Relaxed structures from a DFT study of these cases:
- Mo(C6H6)2 adsorbed on Cu2O(100) with 5.6 bridging OH per nm² (a model of copper's native oxide)
- the reaction O-H* + Mo(C6H6)2 → O-Mo(C6H6)(C6H6·H)* on Cu2O(100) with 5.6 bridging OH per nm² (a model of copper's native oxide)
- the reaction Mo(C6H6)2 → C12H11Mo* + H* (by C-H scission) on Cu2O(100) with 5.6 bridging OH per nm² (a model of copper's native oxide)
- the reaction Mo(C6H6)2 → Mo(C6H6)* + C6H6 on Cu2O(100) with 5.6 bridging OH per nm² (a model of copper's native oxide)

They can include metastable forms and reference structures, such as a clean host or a free molecule. Learned potentials proposed many of the starting structures, and made any amorphous part.

A slab (C12Cu64H28MoO40), relaxed in r2SCAN+rVV10 with the first 56 atoms held:
145
Lattice="11.9648 0 0 0 11.9648 0 0 0 30" pbc="T T F"
H 2.984 0.804 6.008
H 8.967 0.816 6.012
H 5.975 3.802 6.002
H 11.955 3.81 6.005
H 2.991 6.791 6.003
H 8.97 6.787 6
H -0.001 9.783 6.015
H 5.982 9.79 6.003
O 5.976 2.989 6.521
O 11.957 2.994 6.521
O 2.989 5.976 6.522
O 8.971 5.975 6.521
O 5.98 8.975 6.521
O 11.962 8.967 6.53
O 2.984 11.954 6.526
O 8.966 11.963 6.525
Cu 1.565 0.014 7.71
Cu 4.402 0.014 7.711
Cu 7.549 0.019 7.712
Cu 10.384 0.017 7.71
Cu 1.411 3.013 7.706
Cu 4.558 3.011 7.706
Cu 7.394 3.013 7.707
Cu 10.54 3.014 7.707
Cu 1.57 6.001 7.706
Cu 4.406 5.999 7.708
Cu 7.552 5.999 7.706
Cu 10.388 6.001 7.708
Cu 1.416 8.988 7.714
Cu 4.563 8.997 7.706
Cu 7.397 8.995 7.708
Cu 10.542 8.988 7.713
O 5.975 0.001 8.656
O 2.984 2.988 8.651
O 8.967 2.99 8.653
O 5.98 5.982 8.652
O 11.962 5.983 8.652
O 2.992 8.972 8.655
O 8.968 8.971 8.656
O 11.957 11.963 8.655
Cu 2.983 1.487 9.714
Cu 5.978 1.505 9.71
Cu 8.969 1.488 9.714
Cu 11.958 1.503 9.708
Cu 2.985 4.491 9.708
Cu 5.98 4.481 9.716
Cu 8.97 4.493 9.71
Cu 11.96 4.482 9.714
Cu 2.989 7.469 9.715
Cu 5.978 7.486 9.708
Cu 8.969 7.469 9.718
Cu 11.961 7.485 9.71
Cu 2.986 10.476 9.71
Cu 5.977 10.464 9.717
Cu 8.969 10.476 9.71
Cu 11.958 10.46 9.715
O 6.03 2.989 10.788
O 11.933 2.991 10.782
O 2.932 5.977 10.787
O 8.961 5.978 10.797
O 0.009 8.97 10.794
O 6.032 8.97 10.79
O 2.991 11.962 10.792
O 8.939 11.962 10.791
Cu 1.483 0.006 11.846
Cu 1.479 2.987 11.823
Cu 4.525 2.978 11.834
Cu 4.438 5.969 11.84
Cu 4.533 8.98 11.848
Cu 10.436 0 11.853
Cu 7.507 2.982 11.882
Cu 10.471 3.006 11.89
Cu 1.433 6 11.864
Cu 7.452 5.973 11.854
Cu 10.426 6.013 11.908
Cu 1.513 8.985 11.852
Cu 7.517 8.97 11.877
Cu 10.509 8.966 11.902
Cu 4.483 11.942 11.871
Cu 7.47 11.938 11.898
O 11.941 0.012 12.905
O 3.001 2.97 12.85
O 5.935 5.953 12.902
O 3.027 9.002 12.896
O 8.99 3 12.972
O 11.92 6.048 12.973
O 9.007 8.967 12.956
O 5.969 11.913 12.96
Cu 2.953 1.427 13.829
Cu 0.017 1.591 13.846
Cu 2.937 4.518 13.824
Cu 3.03 7.383 13.778
Cu 2.983 10.576 13.846
Cu 9.026 1.418 13.901
Cu 5.976 1.534 13.88
Cu 0.06 4.438 13.858
Cu 5.969 4.384 13.86
Cu 8.849 4.574 13.903
Cu 8.847 7.395 13.886
Cu 5.974 7.514 13.874
Cu 0.203 7.611 13.941
Cu 0.101 10.407 13.857
Cu 5.994 10.36 13.938
Cu 9.032 10.535 13.908
O 2.836 0.032 15.023
O 0.058 3.007 15.038
O 5.939 2.964 15.047
O 3.025 5.949 14.957
O 8.747 5.989 15.089
O 6.142 8.914 15.063
O 0.31 9.074 15.073
O 9.022 11.962 15.079
H 0.899 2.97 15.512
H 7.867 6.009 15.489
H 2.235 6.101 15.511
H 9.835 0.004 15.599
H 3.587 0.05 15.628
H 6.744 2.951 15.579
H 5.49 8.872 15.779
H 2.77 9.064 15.841
H 11.673 5.325 16.418
H 4.076 7.12 16.527
H 9.942 7.049 16.746
Mo 0.725 8.156 16.66
C 2.824 8.874 16.935
C 11.855 6.148 17.099
C 3.898 7.931 17.226
H 3.785 10.787 17.182
C 10.823 7.078 17.38
H 2.089 10.814 17.627
H 1.889 5.484 17.714
C 2.987 10.197 17.685
C 1.117 6.231 17.842
C 11.084 8.236 18.15
H 10.341 9.016 18.237
C 4.598 7.988 18.388
H 5.354 7.242 18.605
C 1.267 7.25 18.8
C 0.354 8.322 18.874
C 3.445 9.997 19.098
H 2.222 7.352 19.297
C 4.262 8.974 19.394
H 0.556 9.172 19.509
H 3.182 10.736 19.847
H 4.664 8.862 20.395

A slab (C12Cu64H28MoO40), relaxed in r2SCAN+rVV10 with the first 56 atoms held:
145
Lattice="11.9648 0 0 0 11.9648 0 0 0 30" pbc="T T F"
H 2.984 0.804 6.008
H 8.967 0.816 6.012
H 5.975 3.802 6.002
H 11.955 3.81 6.005
H 2.991 6.791 6.003
H 8.97 6.787 6
H -0.001 9.783 6.015
H 5.982 9.79 6.003
O 5.976 2.989 6.521
O 11.957 2.994 6.521
O 2.989 5.976 6.522
O 8.971 5.975 6.521
O 5.98 8.975 6.521
O 11.962 8.967 6.53
O 2.984 11.954 6.526
O 8.966 11.963 6.525
Cu 1.565 0.014 7.71
Cu 4.402 0.014 7.711
Cu 7.549 0.019 7.712
Cu 10.384 0.017 7.71
Cu 1.411 3.013 7.706
Cu 4.558 3.011 7.706
Cu 7.394 3.013 7.707
Cu 10.54 3.014 7.707
Cu 1.57 6.001 7.706
Cu 4.406 5.999 7.708
Cu 7.552 5.999 7.706
Cu 10.388 6.001 7.708
Cu 1.416 8.988 7.714
Cu 4.563 8.997 7.706
Cu 7.397 8.995 7.708
Cu 10.542 8.988 7.713
O 5.975 0.001 8.656
O 2.984 2.988 8.651
O 8.967 2.99 8.653
O 5.98 5.982 8.652
O 11.962 5.983 8.652
O 2.992 8.972 8.655
O 8.968 8.971 8.656
O 11.957 11.963 8.655
Cu 2.983 1.487 9.714
Cu 5.978 1.505 9.71
Cu 8.969 1.488 9.714
Cu 11.958 1.503 9.708
Cu 2.985 4.491 9.708
Cu 5.98 4.481 9.716
Cu 8.97 4.493 9.71
Cu 11.96 4.482 9.714
Cu 2.989 7.469 9.715
Cu 5.978 7.486 9.708
Cu 8.969 7.469 9.718
Cu 11.961 7.485 9.71
Cu 2.986 10.476 9.71
Cu 5.977 10.464 9.717
Cu 8.969 10.476 9.71
Cu 11.958 10.46 9.715
O 9.013 0 10.79
O 6.012 2.989 10.792
O 11.914 2.99 10.778
O 2.929 5.977 10.797
O 9.084 5.977 10.797
O 0.035 8.967 10.788
O 5.858 8.972 10.779
O 2.984 11.963 10.793
Cu 4.493 0.009 11.848
Cu 7.51 0.013 11.847
Cu 1.451 2.999 11.828
Cu 4.489 2.996 11.822
Cu 4.476 5.974 11.798
Cu 7.548 5.971 11.808
Cu 10.458 8.944 11.801
Cu 7.392 8.975 11.78
Cu 7.504 3.009 11.874
Cu 10.443 3.01 11.876
Cu 10.546 6.054 11.939
Cu 1.48 8.956 11.937
Cu 4.404 8.975 11.909
Cu 1.518 11.891 11.903
Cu 10.51 11.888 11.865
Cu 1.494 6.05 11.958
O 6.012 5.965 12.82
O 8.91 8.973 12.8
O 6.005 0.025 12.904
O 2.965 2.997 12.856
O 8.978 3.034 12.981
O 2.951 8.993 13.046
O 0.024 11.768 12.96
O 0.038 6.134 13.082
Cu 3.152 1.412 13.773
Cu 11.891 1.443 13.771
Cu 6.037 1.606 13.845
Cu 6.047 4.406 13.803
Cu 11.936 4.436 13.793
Cu 3.202 4.55 13.807
Cu 8.856 7.403 13.762
Cu 6.036 7.543 13.779
Cu 11.801 10.067 13.763
Cu 6.03 10.399 13.829
Cu 8.93 10.546 13.764
Cu 9.002 1.427 13.873
Cu 8.983 4.625 13.908
Cu 3.203 7.39 13.907
Cu 3.155 10.615 13.897
Cu 11.898 7.674 14.176
O 11.844 2.925 14.85
O 6.017 3.023 15.043
O 3.446 5.927 15.024
O 6.02 8.954 14.988
O 8.933 11.928 15.003
O 3.276 0.086 15.09
O 8.845 6.072 15.052
H 4.374 5.919 15.299
H 4.179 0.084 15.437
H 0.632 2.844 15.474
H 6.845 3.026 15.54
H 6.838 8.946 15.501
C 11.73 9.094 15.462
H 9.74 11.877 15.532
H 9.645 6.223 15.585
H 9.568 8.802 15.629
H 1.251 5.244 15.775
H 1.908 9.418 15.793
H 2.388 1.502 16.177
C 10.475 9.054 16.177
H 10.825 4.792 16.311
C 0.928 9.401 16.262
H 2.792 2.961 16.409
O 2.054 2.35 16.519
C 0.84 5.559 16.728
C 11.434 5.348 17.016
Mo 11.9 7.621 17.278
H 2.722 6.369 17.411
C 10.375 9.306 17.56
C 0.828 9.682 17.641
C 1.683 6.199 17.659
H 9.414 9.25 18.057
C 10.895 5.784 18.247
H 1.725 9.898 18.211
C 11.543 9.61 18.301
H 9.848 5.623 18.473
C 1.147 6.626 18.899
C 11.74 6.414 19.191
H 11.481 9.785 19.368
H 1.779 7.134 19.618
H 11.329 6.776 20.126

A slab (C12Cu64H28MoO40), relaxed in r2SCAN+rVV10 with the first 56 atoms held:
145
Lattice="11.9648 0 0 0 11.9648 0 0 0 30" pbc="T T F"
H 2.984 0.804 6.008
H 8.967 0.816 6.012
H 5.975 3.802 6.002
H 11.955 3.81 6.005
H 2.991 6.791 6.003
H 8.97 6.787 6
H -0.001 9.783 6.015
H 5.982 9.79 6.003
O 5.976 2.989 6.521
O 11.957 2.994 6.521
O 2.989 5.976 6.522
O 8.971 5.975 6.521
O 5.98 8.975 6.521
O 11.962 8.967 6.53
O 2.984 11.954 6.526
O 8.966 11.963 6.525
Cu 1.565 0.014 7.71
Cu 4.402 0.014 7.711
Cu 7.549 0.019 7.712
Cu 10.384 0.017 7.71
Cu 1.411 3.013 7.706
Cu 4.558 3.011 7.706
Cu 7.394 3.013 7.707
Cu 10.54 3.014 7.707
Cu 1.57 6.001 7.706
Cu 4.406 5.999 7.708
Cu 7.552 5.999 7.706
Cu 10.388 6.001 7.708
Cu 1.416 8.988 7.714
Cu 4.563 8.997 7.706
Cu 7.397 8.995 7.708
Cu 10.542 8.988 7.713
O 5.975 0.001 8.656
O 2.984 2.988 8.651
O 8.967 2.99 8.653
O 5.98 5.982 8.652
O 11.962 5.983 8.652
O 2.992 8.972 8.655
O 8.968 8.971 8.656
O 11.957 11.963 8.655
Cu 2.983 1.487 9.714
Cu 5.978 1.505 9.71
Cu 8.969 1.488 9.714
Cu 11.958 1.503 9.708
Cu 2.985 4.491 9.708
Cu 5.98 4.481 9.716
Cu 8.97 4.493 9.71
Cu 11.96 4.482 9.714
Cu 2.989 7.469 9.715
Cu 5.978 7.486 9.708
Cu 8.969 7.469 9.718
Cu 11.961 7.485 9.71
Cu 2.986 10.476 9.71
Cu 5.977 10.464 9.718
Cu 8.969 10.476 9.71
Cu 11.958 10.46 9.715
O 9.002 0 10.788
O 6.003 2.992 10.788
O 11.939 2.993 10.793
O 2.942 5.978 10.777
O 9.022 5.975 10.782
O 0.066 8.971 10.803
O 5.864 8.971 10.794
O 2.992 11.956 10.786
Cu 1.499 2.959 11.821
Cu 4.476 2.964 11.806
Cu 7.508 6.016 11.815
Cu 7.408 8.971 11.79
Cu 10.482 8.978 11.798
Cu 10.497 0.035 11.864
Cu 7.48 2.995 11.883
Cu 10.465 3.001 11.893
Cu 4.419 6 11.882
Cu 10.487 5.971 11.89
Cu 4.411 8.917 11.941
Cu 4.493 11.909 11.852
Cu 7.508 11.947 11.859
Cu 1.515 11.955 11.88
Cu 1.514 5.99 11.952
Cu 1.509 8.929 11.961
O 5.996 6.078 12.841
O 8.941 8.971 12.806
O 2.997 2.915 12.873
O 6.002 11.912 12.911
O 0.023 0.049 12.95
O 8.968 3.003 12.963
O 11.949 6.032 12.994
O 2.965 8.821 13.082
Cu 2.967 4.695 13.653
Cu 3.045 1.326 13.797
Cu 5.859 1.551 13.787
Cu 5.897 4.497 13.757
Cu 8.932 7.408 13.793
Cu 8.973 10.541 13.777
Cu 9.019 1.409 13.868
Cu 0.202 1.611 13.909
Cu 8.917 4.59 13.879
Cu 3.042 7.033 13.872
Cu 6.097 7.578 13.897
Cu 11.684 7.62 13.882
Cu 6.118 10.364 13.89
Cu 11.742 10.439 13.857
Cu 3.083 10.47 13.874
Cu 0.271 4.5 13.973
O 5.666 3.037 14.887
O 8.906 6.028 15.044
O 11.345 9.053 15.02
O 3.085 11.909 15.035
O 9.05 11.926 15.021
O 0.385 3.027 15.083
O 6.241 8.977 15.111
H 1.849 8.567 15.401
H 9.918 11.882 15.442
H 1.278 3.015 15.46
H 4.21 3.497 15.477
H 9.751 6.036 15.512
H 7.128 8.973 15.493
H 3.923 11.943 15.514
H 6.334 3.028 15.591
O 3.34 3.958 15.665
H 11.918 9.073 15.795
H 4.262 8.54 15.981
Mo 2.972 5.756 16.13
C 2.182 7.947 16.227
H 0.252 6.972 16.539
C 3.565 7.922 16.532
H 8.844 2.28 16.705
C 1.289 7.034 16.846
H 7.432 0.272 16.923
C 7.855 2.363 17.143
C 7.056 1.227 17.272
H 7.986 4.492 17.426
C 4.06 7.057 17.548
C 7.374 3.606 17.553
C 5.78 1.335 17.816
H 5.117 7.039 17.772
H 5.159 0.452 17.92
C 1.767 6.21 17.909
C 6.094 3.709 18.093
C 5.298 2.576 18.225
C 3.136 6.268 18.289
H 5.712 4.678 18.392
H 1.1 5.502 18.381
H 4.297 2.662 18.63
H 3.509 5.55 19.01
